Orthorhombic CsRb3Rh2Sb4 from first principles

CsRb3Rh2Sb4 was built from Cs2PtBi2 (Cmcm; itself a constructed crystal) by replacing 75% of the Cs by Rb in an ordered pattern, then replacing Bi by Sb, then replacing Pt by Rh.

Method
We optimised the atoms and lattice with plane-wave r2SCAN in VASP, keeping the symmetry. For comparison we relaxed it with PBEsol (VASP) and the machine-learned potential MACE-MPA-0.

Computing times, on virtual CPUs of a shared Intel Xeon server
Method | k-points | One run
r2SCAN (VASP) | 5×5×5 | not given
PBEsol (VASP) | 5×5×5 | not given
TASK (VASP) | 5×5×5 | not given
HSE06 (VASP) | 3×3×3 | not given
MACE-MPA-0 | n/a | under 1 s on 1 CPU
PBEsol+DMFT (w2dynamics) | 6×6×6 | 20 min on 8 CPUs
One run is the wall time to compute the 10-atom cell from scratch, at fixed geometry with those k-points, plus any analysis of its bands, orbitals and charges, which differs between methods. DMFT's k-points and times are for primitive cells, which can have fewer atoms, and one run covers its bands and all the iterations of its loop.

In a related crystal, the density of states at E_F still moved on a denser k-mesh. The density of states is a broadened average over interpolated bands, and can be 20% or more from the value at the Fermi level itself.

Structure
The crystal is orthorhombic (Amm2). Its primitive cell in POSCAR format:
CsRb3Rh2Sb4
1.0
3.7805 -7.6592 0
3.7805 7.6592 0
0 0 6.2175
Rb Cs Rh Sb
3 1 2 4
Direct
0.7954 0.2046 0.25
0.2006 0.7994 0.75
0.5939 0.4061 0.75
0.3961 0.6039 0.25
0.9969 0.0031 0.021
0.9969 0.0031 0.479
0.297 0.0815 0.25
0.7143 0.9096 0.75
0.0904 0.2857 0.75
0.9185 0.703 0.25

Stability
At 0 K, MACE-MPA-0 finds a vibration that is very soft or unstable.

Properties
Property | Method and value
Formation energy (eV/atom) | r2SCAN gives −0.452, PBEsol gives −0.313, MACE-MPA-0 gives −0.339
Volume per atom (Å³) | r2SCAN gives 36.01, PBEsol gives 34.26, MACE-MPA-0 gives 36.54
Density of states at E_F (states/eV per atom) | r2SCAN gives 0.42, PBEsol gives 0.46

It has no band gap in r2SCAN, and the states at the Fermi level are mainly Rh d and Sb p. Dynamical mean-field theory (PBEsol+DMFT in w2dynamics; U = 4.5 eV and J = 0.67 eV on Rh d; a static U of 2 eV on Sb p) describes the paramagnet at 600 K. Such results depend on U and J, and some true Mott insulators stay metals. The paramagnet is a Fermi liquid. It has a mass enhancement of 1.2 and no large unscreened d moment.